Relaxed point defects in Ti2V3C4 (C2/m)

Each is one defect in a periodic cell, named by the atoms that it adds and removes. Nearby atoms may have rearranged, and its site needn't be the most stable one. Unless it was free, the lattice is the bulk crystal's, which may come from another functional.

One C vacancy (C31Ti16V24, net moment 0.7 μB), relaxed in r2SCAN:
71
Lattice="3.5016 -5.9184 -6.3747 -7.0033 0 12.7494 -9.797 0 0.0087" pbc="T T T"
C -0.475 -4.446 -4.477
Ti -6.657 -4.456 -3.874
Ti 0.355 -4.437 -2.491
Ti -4.539 -2.968 -2.496
C -5.832 -4.44 -1.891
C -0.94 -2.956 -1.894
V -2.202 -4.417 -1.143
V -7.082 -2.929 -1.145
V -2.181 -1.462 -1.144
C -8.441 -4.436 -0.626
C -3.546 -2.951 -0.625
C -8.441 -1.482 -0.616
V -4.913 -4.439 0.008
V 0 -2.964 -0.003
V -4.82 -1.552 -0.028
V -9.761 0 0.014
C -1.354 -4.439 0.635
C -6.246 -2.928 0.641
C -1.352 -1.475 0.633
V -7.598 -4.435 1.154
V -2.704 -2.963 1.175
V -7.633 -1.528 1.191
V -2.743 0 1.172
C -3.967 -4.444 1.903
C -8.858 -2.952 1.889
C -3.977 -1.473 1.898
C -8.806 0 1.901
Ti -10.149 -4.433 2.497
Ti -5.26 -2.946 2.492
Ti -10.158 -1.462 2.501
Ti -5.279 0 2.529
Ti -3.145 -4.436 3.885
Ti -8.041 -2.95 3.878
Ti -3.147 -1.482 3.883
Ti -8.029 0 3.886
C -9.329 -4.44 4.495
C -4.442 -2.962 4.481
C -9.334 -1.479 4.484
C -4.452 0 4.464
V -5.683 -4.456 5.231
V -10.584 -2.989 5.229
V -5.704 -1.501 5.232
V -10.595 0 5.219
C -11.943 -1.482 5.749
C -11.943 -4.436 5.759
C -7.047 -2.967 5.75
C -7.047 0 5.752
V -8.321 -4.367 6.347
V -3.502 -2.954 6.372
V -8.414 -1.479 6.383
V -3.511 0 6.374
C -4.854 -4.444 7.008
C -9.748 -2.99 7.016
C -4.856 -1.48 7.01
C -9.753 0 7.008
V -11.1 -1.484 7.528
V -6.211 0 7.533
V -11.134 -4.391 7.566
V -6.205 -2.956 7.55
C -12.359 -2.967 8.264
C -7.468 -1.475 8.278
C -12.357 0 8.275
Ti -8.762 -2.973 8.867
Ti -13.651 -1.486 8.872
Ti -8.758 0 8.872
Ti -6.646 -1.482 10.259
Ti -11.555 0 10.274
C -12.831 -1.478 10.87
C -7.936 0 10.862
V -14.119 0 11.544
C -10.571 0 12.133
